Relaxed point defects in Zn2GeSiP4 (I-4)

Each is one defect in a periodic cell, named by the atoms that it adds and removes. Nearby atoms may have rearranged, and its site needn't be the most stable one. Unless it was free, the lattice is the bulk crystal's, which may come from another functional.

Tl in place of one Zn atom (Ge6P24Si6TlZn11, charge +1), relaxed in r2SCAN:
48
Lattice="2.7064 -8.1193 -5.2975 2.7064 8.1193 -5.2975 8.1193 -2.7064 5.2975" pbc="T T T"
Zn 5.407 -2.712 -7.959
Si 8.144 -0.036 -7.937
Tl 5.414 2.706 -7.94
P 4.026 -4.12 -6.662
P 6.794 -1.31 -6.664
P 3.907 1.196 -6.541
Ge 5.45 -5.397 -5.346
Zn 2.739 -2.68 -5.339
Zn 8.115 -2.713 -5.302
Ge 5.432 -0.036 -5.274
Ge 10.785 -0.031 -5.339
Ge 5.396 5.442 -5.265
Zn 8.159 2.676 -5.246
P 4.212 -6.91 -4.063
P 12.112 -4.036 -3.951
P 6.71 -4.029 -3.945
P 4.116 -1.399 -3.93
P 9.517 -1.39 -3.944
P 6.708 1.386 -3.941
P 4.122 4.021 -3.942
Zn 8.113 -5.427 -2.665
Si 5.457 -2.675 -2.66
Si 10.787 -2.747 -2.676
Si 5.423 2.707 -2.652
Zn 2.715 0.012 -2.649
Zn 8.132 0.013 -2.647
Si 10.799 2.734 -2.638
Zn 8.114 5.411 -2.64
P 9.504 -9.419 -1.36
P 6.718 -6.818 -1.367
P 9.482 -4.02 -1.368
P 1.333 -1.413 -1.371
P 6.753 -1.387 -1.35
P 4.117 1.402 -1.369
P 9.509 1.413 -1.355
P 6.73 4.005 -1.355
P 4.212 -3.906 -1.242
Ge 8.122 -2.703 -0.007
Zn 5.423 0.005 0.005
Zn 10.782 0.028 0.046
Ge 8.109 2.701 -0.01
Zn 10.79 5.371 -0.039
P 9.312 -6.631 1.237
P 6.823 -4.071 1.366
P 4.023 -1.319 1.361
P 9.403 -1.325 1.37
P 6.828 1.316 1.354
Si 8.112 -0.004 2.646

Tl in place of one Zn atom (Ge6P24Si6TlZn11, charge -1), loosely relaxed in r2SCAN:
48
Lattice="2.7064 -8.1193 -5.2975 2.7064 8.1193 -5.2975 8.1193 -2.7064 5.2975" pbc="T T T"
Zn 5.402 -2.707 -7.877
Zn 5.412 2.69 -7.935
P 6.814 -1.277 -6.657
P 3.991 -4.102 -6.623
P 4.009 1.299 -6.617
Zn 8.101 -2.683 -5.274
Ge 5.423 -0.01 -5.288
Ge 10.822 -0.012 -5.301
Ge 5.482 5.326 -5.296
Ge 5.374 -5.393 -5.247
Zn 8.161 2.655 -5.24
P 4.118 -6.806 -3.923
P 6.69 -3.987 -3.923
P 4.082 -1.362 -3.936
P 9.504 -1.37 -3.921
P 6.683 1.405 -3.901
P 4.079 4.042 -3.912
P 11.966 -4.091 -3.748
Si 5.418 -8.107 -2.655
Zn 2.696 0.176 -2.688
Zn 8.071 -5.385 -2.611
Si 5.361 -2.709 -2.633
Si 10.75 -2.686 -2.581
Zn 8.11 0.024 -2.606
Si 5.384 2.733 -2.624
Zn 8.08 5.416 -2.634
P 1.959 -1.931 -1.976
P 9.429 -9.352 -1.403
P 6.724 -6.847 -1.324
P 4.176 -4.1 -1.32
P 9.436 -3.962 -1.297
P 6.684 -1.402 -1.339
P 4.07 1.451 -1.313
P 9.502 1.459 -1.306
P 6.708 4.024 -1.326
Tl 10.947 4.956 -0.323
Zn 10.786 -5.394 0.006
Ge 8.035 -2.7 0.049
Zn 5.365 -0.009 0.009
Zn 10.805 0.009 0.021
Ge 8.056 2.72 0.06
P 9.407 -6.768 1.339
P 6.793 -4.105 1.432
P 3.991 -1.329 1.357
P 9.328 -1.25 1.366
P 6.738 1.331 1.365
Si 8.129 -5.449 2.625
Si 8.041 0.056 2.663

Tl in place of one Zn atom (Ge6P24Si6TlZn11, atomic moments summing to 0.4 μB), loosely relaxed in r2SCAN:
48
Lattice="2.7064 -8.1193 -5.2975 2.7064 8.1193 -5.2975 8.1193 -2.7064 5.2975" pbc="T T T"
Zn 5.458 -2.753 -7.901
Zn 5.385 2.735 -7.907
P 6.825 -1.297 -6.657
P 4.019 1.288 -6.651
P 4.022 -4.119 -6.632
Ge 5.439 -5.396 -5.29
Zn 8.134 -2.692 -5.289
Ge 5.421 -0.009 -5.31
Zn 8.116 2.687 -5.29
P 4.121 -1.387 -3.953
P 4.112 4.011 -3.955
P 6.732 -3.996 -3.937
P 9.54 -1.382 -3.946
P 6.708 1.384 -3.94
P 4.193 -6.716 -3.836
P 12.001 -4.164 -3.794
Si 5.406 -2.702 -2.651
Zn 2.757 0.062 -2.714
Si 5.405 2.7 -2.66
Zn 8.072 5.385 -2.687
Si 5.442 -8.129 -2.633
Zn 8.118 -5.411 -2.643
Si 10.787 -2.706 -2.62
Zn 8.121 -0.002 -2.645
P 9.396 -9.316 -1.483
P 1.481 -1.527 -1.524
P 6.726 -1.408 -1.355
P 4.101 1.416 -1.351
P 9.513 1.418 -1.355
P 6.712 4.01 -1.365
P 6.73 -6.819 -1.34
P 4.121 -4.019 -1.341
P 9.486 -3.994 -1.336
Ge 8.118 -8.094 -0.003
Zn 10.825 -5.397 -0.008
Ge 2.735 -2.737 -0.007
Ge 8.09 -2.711 0.016
Zn 5.4 -0.02 -0.019
Zn 10.819 -0.005 -0.009
Ge 8.06 2.676 -0.017
Tl 10.806 5.343 -0.033
P 9.429 -6.732 1.338
P 3.996 -1.315 1.33
P 6.78 1.296 1.347
P 6.806 -4.111 1.376
P 9.398 -1.295 1.355
Si 8.118 -5.448 2.612
Si 8.116 0.04 2.622

Bi in place of one Si atom (BiGe6P24Si5Zn12, charge -1), loosely relaxed in r2SCAN:
48
Lattice="2.7064 -8.1193 -5.2975 2.7064 8.1193 -5.2975 8.1193 -2.7064 5.2975" pbc="T T T"
Zn 5.425 -2.723 -7.959
Si 8.128 -0.03 -7.957
Zn 5.342 2.712 -7.868
P 6.85 -1.396 -6.708
P 4.058 -4.12 -6.628
P 4.018 1.249 -6.608
Ge 5.512 -0.07 -5.379
Zn 2.722 -8.122 -5.287
Zn 2.733 -2.69 -5.286
Ge 5.32 -5.458 -5.179
Zn 8.142 -2.71 -5.246
P 7.062 1.163 -4.267
P 3.938 4.221 -4.198
P 4.154 -1.344 -3.951
P 6.695 -4.028 -3.926
P 12.169 -4.032 -3.905
P 9.587 -1.411 -3.928
P 4.021 -6.81 -3.822
Zn 8.174 -5.399 -2.694
Si 5.41 -2.693 -2.658
Si 10.861 -2.728 -2.657
Zn 8.146 -0.078 -2.685
Zn 2.658 0.016 -2.697
Bi 5.353 2.529 -2.704
Zn 8.175 5.383 -2.618
P 6.813 -6.843 -1.451
P 1.271 -1.37 -1.453
P 9.549 -9.405 -1.356
P 4.073 -3.961 -1.371
P 9.524 -3.997 -1.355
P 6.728 -1.396 -1.353
P 9.45 1.414 -1.448
P 6.874 4.101 -1.202
P 3.79 1.112 -0.989
Zn 5.517 -5.367 -0.162
Ge 2.67 -2.616 -0.079
Zn 10.775 0.035 -0.115
Ge 8.139 -8.121 -0.018
Ge 8.143 -2.677 -0.013
Ge 8.192 2.711 0.025
Zn 5.432 -0.076 0.124
P 9.422 -6.725 1.349
P 6.832 -4.084 1.303
P 9.435 -1.257 1.322
P 6.875 1.319 1.346
P 3.998 -1.403 1.409
Si 8.091 -5.422 2.601
Si 8.147 0.022 2.659

Bi in place of one Si atom (BiGe16P64Si15Zn32, charge +1), relaxed in r2SCAN:
128
Lattice="0 -10.8257 -10.595 -10.8257 0 -10.595 10.8257 0 -10.595" pbc="T T T"
P -1.381 -9.548 -27.868
P 1.482 -9.608 -25.337
P -1.486 -6.642 -25.329
P -4.119 -9.436 -25.146
Bi 0.002 -8.123 -23.859
Si -5.41 -8.122 -23.841
Si 5.409 -8.124 -23.844
Si 0 -2.712 -23.84
P -6.727 -9.416 -22.55
P 4.087 -9.419 -22.551
P -4.089 -6.825 -22.547
P -1.313 -4.007 -22.535
P -1.475 -9.589 -22.354
P 1.476 -6.659 -22.354
Ge -2.714 -2.715 -21.184
Ge -2.77 -8.113 -21.125
Ge 2.77 -8.134 -21.123
Zn -0.034 -5.373 -21.117
P -9.411 -9.515 -19.843
P -4.04 -9.523 -19.8
P 1.426 -9.508 -19.809
P 6.828 -9.516 -19.848
P -6.827 -6.73 -19.845
P -1.425 -6.739 -19.812
P 4.038 -6.723 -19.799
P -4.006 -4.104 -19.83
P 1.435 -4.092 -19.819
P -1.409 -1.325 -19.846
Zn -0.012 -2.729 -18.562
Zn -5.424 -8.104 -18.54
Zn 0 -8.122 -18.53
Zn 5.425 -8.142 -18.544
Si -2.714 -5.411 -18.524
Si 2.714 -5.418 -18.522
P -6.784 -9.555 -17.277
P -9.448 -6.698 -17.275
P 6.785 -6.692 -17.281
P 1.404 -1.35 -17.289
P -1.388 -9.533 -17.239
P 4.032 -9.533 -17.239
P -4.029 -6.712 -17.239
P 1.392 -6.714 -17.238
P -6.805 -4.117 -17.247
P -1.388 -4.118 -17.239
P 4.03 -4.119 -17.24
P -4.021 -1.303 -17.247
Zn 8.065 -8.16 -15.982
Zn -8.068 -8.087 -15.984
Ge -0.003 -0.074 -15.967
Zn -2.704 -8.119 -15.89
Zn 2.71 -8.126 -15.889
Ge -5.412 -5.408 -15.895
Ge 0 -5.418 -15.887
Ge 5.414 -5.418 -15.892
Zn -8.121 -2.714 -15.89
Zn -2.707 -2.708 -15.89
Zn 2.712 -2.718 -15.889
Ge -5.413 -0.015 -15.893
P -6.708 -6.81 -14.554
P -4.12 -9.438 -14.539
P 1.296 -9.439 -14.534
P -1.296 -6.804 -14.532
P 4.122 -6.805 -14.537
P -9.536 -4.04 -14.536
P -4.118 -4.025 -14.536
P 1.293 -4.023 -14.537
P 6.697 -4.01 -14.546
P -6.71 -1.396 -14.535
P -1.29 -1.386 -14.535
P 4.134 -1.407 -14.542
Zn -8.061 -5.383 -13.269
Zn -2.763 -0.037 -13.268
Si 0.001 -8.122 -13.242
Zn -2.709 -5.414 -13.247
Zn 2.705 -5.416 -13.25
Zn 8.083 -5.359 -13.225
Si -5.414 -2.711 -13.245
Si 0.001 -2.709 -13.241
Si 5.417 -2.71 -13.239
Zn 2.74 -0.061 -13.229
P -1.318 -9.422 -11.956
P -4.1 -6.83 -11.957
P 1.319 -6.825 -11.953
P -1.319 -4.002 -11.951
P 4.097 -4.009 -11.955
P -9.509 -1.417 -11.955
P -6.714 -4.001 -11.947
P -4.113 -1.418 -11.949
P 1.317 -1.415 -11.938
P 6.734 -1.414 -11.949
Ge -2.706 -8.123 -10.608
Ge 2.706 -8.123 -10.603
Zn -5.404 -5.419 -10.599
Zn 0.001 -5.413 -10.605
Zn 5.414 -5.414 -10.6
Ge -8.117 -2.711 -10.606
Ge -2.712 -2.707 -10.602
Ge 2.72 -2.711 -10.595
Zn -5.423 -0.002 -10.6
Zn 5.412 -0.004 -10.603
Zn 0.036 -0.05 -10.52
P -1.414 -6.731 -9.254
P -4.007 -4.091 -9.251
P 1.413 -4.094 -9.252
P -6.823 -1.327 -9.251
P -1.433 -1.331 -9.22
P 4.006 -1.317 -9.24
Zn -0.002 -8.122 -7.974
Si -2.707 -5.407 -7.97
Si 2.711 -5.406 -7.96
Zn -5.415 -2.71 -7.952
Zn 0.013 -2.697 -7.965
Si -8.119 -0.016 -7.965
Si 8.115 -0.015 -7.962
Zn 5.412 -2.709 -7.947
Si -2.713 -0.001 -7.928
Si 2.719 -0.011 -7.93
P -1.404 -4.079 -6.693
P -4.029 -1.303 -6.649
P 1.389 -1.302 -6.647
Ge -0.002 -5.354 -5.367
Zn -2.707 -2.7 -5.299
Ge -5.408 -0.005 -5.297
Ge 0.002 -0.004 -5.292
P -1.294 -1.395 -3.941
Zn -2.706 -0.004 -2.655
Zn 2.707 -0.003 -2.653
Zn 0.002 -0.004 -0.009

Bi in place of one Si atom (BiGe16P64Si15Zn32, atomic moments summing to 0.5 μB), relaxed in r2SCAN:
128
Lattice="0 -10.8257 -10.595 -10.8257 0 -10.595 10.8257 0 -10.595" pbc="T T T"
P -1.381 -9.556 -27.864
P 1.5 -9.63 -25.359
P -1.493 -6.623 -25.35
P -4.115 -9.431 -25.158
Si -5.407 -8.126 -23.842
Bi -0.004 -8.135 -23.828
Si 5.402 -8.124 -23.848
Si 0.002 -2.717 -23.842
P -6.728 -9.417 -22.548
P 4.081 -9.41 -22.55
P -4.087 -6.837 -22.545
P -1.308 -4.018 -22.539
P -1.536 -9.655 -22.324
P 1.519 -6.61 -22.339
Zn 5.414 -5.423 -21.192
Ge -2.708 -2.723 -21.195
Ge 2.707 -2.725 -21.199
Ge -2.778 -8.156 -21.128
Ge 2.771 -8.096 -21.133
Zn -0.022 -5.382 -21.117
P -1.412 -1.329 -19.852
P -9.413 -9.518 -19.844
P -4.063 -9.521 -19.776
P 1.433 -9.498 -19.825
P 6.829 -9.518 -19.849
P -1.434 -6.752 -19.828
P -6.826 -6.728 -19.846
P 4.05 -6.729 -19.78
P -4.007 -4.106 -19.835
P 1.432 -4.094 -19.806
Zn -0.015 -2.733 -18.566
Si 2.705 -0.023 -18.559
Zn -5.433 -8.102 -18.528
Zn -0.001 -8.125 -18.541
Zn 5.426 -8.147 -18.538
Si -2.71 -5.419 -18.535
Si 2.719 -5.419 -18.518
P -6.787 -9.558 -17.282
P -9.451 -6.693 -17.271
P 6.783 -6.693 -17.29
P -6.808 -4.117 -17.25
P 1.396 -1.363 -17.302
P -1.389 -9.536 -17.241
P 4.029 -9.538 -17.241
P -4.027 -6.71 -17.239
P 1.39 -6.719 -17.241
P -1.391 -4.125 -17.243
P 4.032 -4.119 -17.234
P -4.022 -1.302 -17.25
Zn -8.079 -8.1 -15.985
Zn 8.079 -8.141 -15.985
Ge 0.023 -0.069 -15.966
Zn -2.706 -8.123 -15.891
Zn 2.712 -8.125 -15.889
Ge -5.412 -5.407 -15.896
Ge 0.002 -5.419 -15.889
Ge 5.423 -5.417 -15.891
Zn -8.126 -2.716 -15.889
Zn -2.705 -2.71 -15.892
Zn 2.711 -2.713 -15.891
Zn 8.118 -2.713 -15.895
Ge -5.414 -0.015 -15.891
Ge 5.404 -0.008 -15.888
P -6.711 -6.81 -14.565
P -4.124 -9.439 -14.54
P 1.297 -9.439 -14.533
P -1.298 -6.803 -14.533
P 4.127 -6.806 -14.538
P -9.542 -4.043 -14.542
P -4.12 -4.024 -14.537
P 1.29 -4.021 -14.536
P 6.703 -4.018 -14.533
P -6.712 -1.398 -14.538
P -1.287 -1.386 -14.546
P 4.127 -1.408 -14.531
Zn -8.061 -5.382 -13.275
Zn 2.707 -5.417 -13.254
Zn -2.771 -0.043 -13.279
Si 0 -8.121 -13.244
Zn -2.713 -5.413 -13.245
Zn 8.093 -5.376 -13.233
Si -5.417 -2.713 -13.24
Si -0.002 -2.703 -13.241
Si 5.417 -2.713 -13.247
Zn 2.731 -0.052 -13.234
Zn -8.117 -0.005 -13.247
P -1.319 -9.424 -11.959
P -4.104 -6.832 -11.958
P 1.318 -6.825 -11.953
P -6.713 -4.006 -11.954
P -1.322 -4 -11.953
P 4.096 -4.008 -11.959
P -9.505 -1.423 -11.955
P -4.116 -1.419 -11.957
P 1.31 -1.406 -11.935
P 6.733 -1.418 -11.95
Ge -2.707 -8.124 -10.61
Ge 2.706 -8.124 -10.6
Zn -0.005 -5.413 -10.605
Zn 5.417 -5.419 -10.609
Ge -2.711 -2.7 -10.602
Ge 2.714 -2.708 -10.603
Zn -5.418 -0.004 -10.597
Zn 5.409 0 -10.611
Zn 0.019 -0.047 -10.511
P -1.416 -6.736 -9.252
P -4.009 -4.09 -9.258
P 1.414 -4.095 -9.257
P -6.825 -1.332 -9.256
P -1.434 -1.338 -9.203
P 4.003 -1.315 -9.245
Zn -0.002 -8.126 -7.966
Si -2.711 -5.405 -7.974
Si 2.706 -5.409 -7.961
Zn -5.414 -2.711 -7.951
Zn 0.013 -2.701 -7.966
Zn 5.411 -2.709 -7.951
Si 8.119 -0.015 -7.963
Si -2.723 -0.005 -7.924
Si 2.71 -0.006 -7.938
P -1.403 -4.075 -6.708
P -4.034 -1.306 -6.638
P 1.388 -1.302 -6.65
Ge -0.026 -5.356 -5.367
Ge 0.003 -0.004 -5.292
P -1.295 -1.399 -3.944
Zn -2.709 -0.009 -2.659
Zn 0.003 -0.009 -0.013

Fe in place of one Si atom (FeGe6P24Si5Zn12, charge -2, atomic moments summing to 3.4 μB), loosely relaxed in r2SCAN:
48
Lattice="2.7064 -8.1193 -5.2975 2.7064 8.1193 -5.2975 8.1193 -2.7064 5.2975" pbc="T T T"
Zn 5.413 -0.005 -10.583
Zn 5.451 -2.744 -7.968
Si 8.117 -0.031 -7.949
Zn 5.39 2.703 -7.915
P 6.824 -1.338 -6.662
P 4.037 -4.13 -6.641
P 4.024 1.272 -6.624
Ge 5.409 -5.475 -5.29
Zn 2.721 -2.703 -5.295
Zn 8.167 -2.732 -5.299
Ge 5.481 -0.011 -5.298
Ge 10.828 -0.004 -5.297
Zn 8.098 2.656 -5.308
Ge 5.351 5.419 -5.305
P 4.129 -1.381 -3.95
P 6.707 1.372 -3.956
P 4.119 4.024 -3.976
P 4.089 -6.813 -3.899
P 6.696 -4.025 -3.949
P 12.153 -4.032 -3.903
P 9.543 -1.39 -3.923
Zn 8.128 -5.418 -2.681
Si 5.403 -2.716 -2.656
Zn 8.104 0.015 -2.682
Fe 5.411 2.707 -2.657
Si 10.846 -2.709 -2.644
Zn 2.73 0.027 -2.634
Zn 8.099 5.399 -2.614
P 9.519 -9.408 -1.357
P 6.748 -6.839 -1.378
P 9.505 -4.002 -1.36
P 1.303 -1.384 -1.397
P 6.727 -1.412 -1.362
P 9.488 1.424 -1.375
P 4.082 -3.989 -1.348
P 4.085 1.415 -1.337
P 6.75 3.989 -1.338
Ge 8.113 -2.698 -0.001
Zn 5.371 0.003 -0.004
Zn 10.828 0.047 -0.015
Ge 8.131 2.757 -0.001
P 6.803 -4.096 1.333
P 9.422 -1.301 1.342
P 6.843 1.313 1.335
P 9.412 -6.72 1.359
P 3.994 -1.334 1.353
Si 8.095 -5.401 2.637
Si 8.129 0.01 2.642

Fe in place of one Si atom (FeGe6P24Si5Zn12), loosely relaxed in r2SCAN:
48
Lattice="2.7064 -8.1193 -5.2975 2.7064 8.1193 -5.2975 8.1193 -2.7064 5.2975" pbc="T T T"
Zn 5.407 -2.725 -7.953
P 6.799 -1.296 -6.672
P 4.024 1.299 -6.651
P 4.027 -4.124 -6.644
Zn 2.703 -8.111 -5.291
Ge 5.431 -5.417 -5.298
Zn 2.718 -2.693 -5.288
Zn 8.113 -2.713 -5.32
Ge 5.432 0.016 -5.287
Zn 2.711 2.715 -5.278
Zn 8.114 2.711 -5.285
Ge 5.403 5.416 -5.289
P 12.118 -4.024 -3.95
P 9.518 -1.393 -3.959
P 4.111 -6.789 -3.944
P 6.715 -4.014 -3.941
P 4.129 -1.376 -3.938
P 6.666 1.441 -3.895
P 4.178 3.983 -3.899
Si 5.405 -8.11 -2.657
Zn 8.128 0.027 -2.651
Fe 5.402 2.704 -2.677
Zn 2.707 -5.399 -2.638
Zn 8.112 -5.404 -2.639
Si 5.42 -2.698 -2.647
Si 10.823 -2.702 -2.643
Zn 2.741 0.02 -2.631
Zn 8.084 5.415 -2.643
P 1.324 -1.39 -1.35
P 6.74 -1.393 -1.355
P 4.163 1.489 -1.404
P 6.649 3.926 -1.429
P 9.489 -9.415 -1.347
P 6.723 -6.822 -1.341
P 4.098 -3.989 -1.348
P 9.507 -3.997 -1.346
P 9.514 1.435 -1.342
Ge 8.118 -8.106 0.012
Ge 8.124 -2.69 0.01
Zn 5.415 0.017 -0.012
Ge 8.093 2.723 -0.006
P 4.003 -1.291 1.342
P 9.42 -6.713 1.363
P 6.816 -4.08 1.363
P 9.421 -1.304 1.376
P 6.812 1.325 1.361
Si 8.121 -5.394 2.649
Si 8.109 0.001 2.655

Fe in place of one Si atom (FeGe6P24Si5Zn12, charge +2, atomic moments summing to 2.1 μB), relaxed in r2SCAN:
48
Lattice="2.7064 -8.1193 -5.2975 2.7064 8.1193 -5.2975 8.1193 -2.7064 5.2975" pbc="T T T"
Zn 5.368 -2.712 -7.936
P 4.016 -4.123 -6.653
P 6.803 -1.319 -6.691
P 4.033 1.293 -6.651
Zn 2.708 -8.117 -5.294
Ge 5.396 -5.406 -5.29
Zn 2.699 -2.707 -5.284
Zn 8.082 -2.684 -5.284
Ge 5.422 -0.016 -5.31
Ge 10.823 0.001 -5.297
P 6.711 -4.039 -3.952
P 12.116 -4.014 -3.962
P 4.147 -1.406 -3.953
P 9.539 -1.411 -3.962
P 4.134 4.018 -3.95
P 4.107 -6.799 -3.947
P 6.707 1.39 -3.933
Si 5.407 -8.101 -2.65
Zn 2.696 -5.403 -2.651
Zn 2.749 -0.028 -2.681
Fe 5.404 2.701 -2.701
Zn 8.112 -5.411 -2.643
Si 5.432 -2.718 -2.645
Si 10.822 -2.72 -2.626
Zn 8.155 -0.025 -2.637
P 4.093 -4.015 -1.361
P 1.33 -1.38 -1.352
P 6.747 -1.412 -1.356
P 9.502 1.421 -1.358
P 4.168 1.467 -1.373
P 6.673 3.952 -1.391
P 9.493 -9.43 -1.343
P 6.728 -6.816 -1.341
P 9.506 -4.018 -1.346
Zn 5.444 -5.381 -0.004
Ge 2.715 -2.696 -0.023
Ge 8.127 -2.721 0.011
Zn 5.456 -0.037 0.014
Zn 10.791 -0.041 -0.008
Ge 8.116 2.696 0.01
P 3.99 -1.301 1.343
P 9.408 -6.729 1.357
P 6.821 -4.094 1.384
P 9.418 -1.324 1.375
P 6.818 1.318 1.36
Zn 5.398 -2.679 2.627
Si 8.138 -5.41 2.657
Si 8.109 -0.02 2.657

Fe in place of one Si atom (FeGe6P24Si5Zn12, charge -4, atomic moments summing to 2.3 μB), relaxed in r2SCAN:
48
Lattice="2.7064 -8.1193 -5.2975 2.7064 8.1193 -5.2975 8.1193 -2.7064 5.2975" pbc="T T T"
Zn 5.478 -2.747 -8.012
Si 8.122 -0.031 -7.952
Zn 5.385 2.702 -7.895
P 6.84 -1.351 -6.674
P 4.059 -4.12 -6.644
P 4.017 1.264 -6.612
Ge 5.418 -5.513 -5.308
Zn 2.736 -2.705 -5.298
Zn 8.182 -2.736 -5.3
Zn 13.529 -2.708 -5.294
Ge 5.511 -0.002 -5.297
Ge 10.839 -0.011 -5.289
Zn 8.086 2.642 -5.304
Ge 5.317 5.403 -5.285
P 6.682 -4.024 -3.957
P 4.131 3.981 -3.957
P 4.076 -6.81 -3.879
P 12.161 -4.026 -3.907
P 4.124 -1.374 -3.943
P 9.539 -1.394 -3.886
P 6.686 1.405 -3.943
Zn 8.137 -5.413 -2.689
Si 5.395 -2.708 -2.656
Zn 8.066 0.023 -2.71
Si 10.787 2.713 -2.656
Si 10.854 -2.72 -2.645
Zn 2.726 0.035 -2.628
Fe 5.408 2.699 -2.634
Zn 8.109 5.385 -2.583
P 9.543 -9.396 -1.369
P 6.754 -6.833 -1.387
P 9.532 -4.009 -1.366
P 1.291 -1.38 -1.41
P 6.706 -1.397 -1.362
P 4.101 1.402 -1.366
P 9.465 1.418 -1.385
P 6.726 3.99 -1.364
P 4.08 -3.978 -1.337
Ge 8.104 -2.702 0.002
Zn 5.358 0.012 -0.01
Zn 10.829 0.068 -0.023
Ge 8.119 2.778 -0.02
P 9.432 -1.278 1.34
P 6.852 1.311 1.336
P 9.425 -6.706 1.37
P 6.79 -4.111 1.36
P 3.998 -1.344 1.362
Si 8.139 0.019 2.639

Fe in place of one Si atom (FeGe6P24Si5Zn12, charge -3, atomic moments summing to 2.7 μB), loosely relaxed in r2SCAN:
48
Lattice="2.7064 -8.1193 -5.2975 2.7064 8.1193 -5.2975 8.1193 -2.7064 5.2975" pbc="T T T"
Zn 5.416 -0.005 -10.567
Zn 5.474 -2.742 -8.009
Si 8.12 -0.049 -7.948
Zn 5.382 2.71 -7.904
P 6.836 -1.36 -6.662
P 4.059 -4.111 -6.641
P 4.018 1.281 -6.605
Ge 5.414 -5.511 -5.311
Zn 2.738 -2.698 -5.287
Zn 8.182 -2.745 -5.297
Ge 5.514 0.002 -5.301
Zn 8.095 2.648 -5.302
Ge 5.308 5.394 -5.304
P 6.685 -4.038 -3.964
P 4.124 3.993 -3.956
P 4.089 -6.809 -3.875
P 12.146 -4.032 -3.894
P 4.147 -1.369 -3.945
P 9.553 -1.385 -3.916
P 6.699 1.398 -3.95
Zn 8.13 -5.413 -2.687
Si 5.412 -2.722 -2.655
Zn 8.081 0.02 -2.722
Si 10.855 -2.701 -2.639
Zn 2.727 0.042 -2.627
Fe 5.416 2.703 -2.645
Si 10.798 2.708 -2.642
Zn 8.1 5.379 -2.59
P 9.535 -9.415 -1.361
P 6.746 -6.834 -1.388
P 9.511 -4 -1.356
P 1.291 -1.367 -1.407
P 6.719 -1.398 -1.359
P 4.101 1.409 -1.363
P 9.459 1.417 -1.382
P 6.733 3.985 -1.352
P 4.085 -3.983 -1.344
Ge 8.12 -8.13 -0.016
Ge 8.104 -2.695 -0.005
Zn 5.349 0.013 0.003
Zn 10.825 0.075 -0.011
Ge 8.12 2.779 -0.012
P 6.812 -4.102 1.342
P 9.411 -1.29 1.337
P 6.853 1.317 1.338
P 9.402 -6.721 1.351
P 3.982 -1.364 1.351
Si 8.139 0.026 2.655

Fe in place of one Si atom (FeGe6P24Si5Zn12, charge -1, atomic moments summing to 4.2 μB), relaxed in r2SCAN:
48
Lattice="2.7064 -8.1193 -5.2975 2.7064 8.1193 -5.2975 8.1193 -2.7064 5.2975" pbc="T T T"
Zn 5.415 -0.003 -10.588
Zn 5.427 -2.729 -7.963
Si 8.117 -0.021 -7.948
Zn 5.398 2.704 -7.921
P 6.816 -1.331 -6.664
P 4.03 -4.123 -6.645
P 4.024 1.278 -6.631
Ge 5.4 -5.446 -5.286
Zn 2.714 -2.703 -5.293
Zn 8.152 -2.717 -5.291
Ge 5.454 -0.02 -5.303
Zn 8.12 2.677 -5.315
Ge 5.375 5.422 -5.305
P 6.727 1.353 -3.978
P 4.098 4.042 -3.991
P 4.096 -6.81 -3.913
P 6.701 -4.025 -3.947
P 12.141 -4.025 -3.92
P 4.123 -1.385 -3.945
P 9.548 -1.392 -3.933
Zn 8.127 -5.415 -2.673
Si 5.406 -2.714 -2.654
Zn 8.113 -0.003 -2.675
Fe 5.409 2.703 -2.657
Si 10.839 -2.711 -2.643
Zn 2.718 0.012 -2.636
Zn 8.12 5.411 -2.621
P 9.522 -9.406 -1.354
P 6.749 -6.836 -1.375
P 9.505 -4.003 -1.358
P 1.305 -1.396 -1.381
P 6.729 -1.414 -1.359
P 9.487 1.421 -1.38
P 4.085 -3.995 -1.349
P 4.068 1.401 -1.32
P 6.765 4.006 -1.328
Ge 8.126 -8.119 0
Ge 8.118 -2.7 0
Zn 5.386 -0.013 0.007
Zn 10.81 0.026 -0.021
Ge 8.133 2.733 0.003
P 6.811 -4.094 1.339
P 6.834 1.313 1.338
P 9.417 -6.725 1.36
P 3.996 -1.334 1.361
P 9.421 -1.306 1.35
Si 8.105 -5.407 2.635
Si 8.126 0.008 2.642

Fe in place of one Si atom (FeGe6P24Si5Zn12, charge +1, atomic moments summing to 1 μB), loosely relaxed in r2SCAN:
48
Lattice="2.7064 -8.1193 -5.2975 2.7064 8.1193 -5.2975 8.1193 -2.7064 5.2975" pbc="T T T"
Zn 5.376 -2.713 -7.932
Zn 5.408 2.718 -7.935
P 6.798 -1.296 -6.68
P 4.012 -4.125 -6.648
P 4.026 1.296 -6.647
Zn 2.707 -8.107 -5.292
Ge 5.409 -5.403 -5.289
Zn 2.706 -2.696 -5.288
Zn 8.101 -2.696 -5.313
Ge 5.422 0 -5.286
Zn 2.7 2.702 -5.282
P 12.119 -4.014 -3.958
P 9.522 -1.393 -3.962
P 4.105 -6.788 -3.942
P 6.721 -4.02 -3.946
P 4.132 -1.394 -3.939
P 6.665 1.433 -3.901
P 4.175 4.002 -3.907
Si 5.403 -8.099 -2.654
Zn 2.747 -0.001 -2.655
Fe 5.394 2.701 -2.683
Zn 8.11 -5.407 -2.639
Si 5.427 -2.707 -2.645
Si 10.818 -2.705 -2.636
Zn 8.15 0.018 -2.631
P 6.744 -1.398 -1.358
P 4.166 1.502 -1.388
P 6.647 3.92 -1.427
P 9.485 -9.417 -1.341
P 6.723 -6.819 -1.338
P 4.099 -4.001 -1.35
P 9.504 -4.002 -1.347
P 1.332 -1.381 -1.347
P 9.527 1.442 -1.348
Ge 8.118 -8.102 0.012
Zn 5.426 -5.4 0.013
Ge 2.712 -2.694 -0.002
Ge 8.128 -2.696 0.013
Zn 5.431 0 -0.005
Ge 8.104 2.713 -0.001
P 3.996 -1.281 1.339
P 9.421 -6.718 1.364
P 6.816 -4.075 1.372
P 9.422 -1.306 1.378
P 6.81 1.327 1.356
Si 8.135 -5.388 2.645
Zn 5.382 -2.676 2.636
Si 8.101 -0.007 2.653
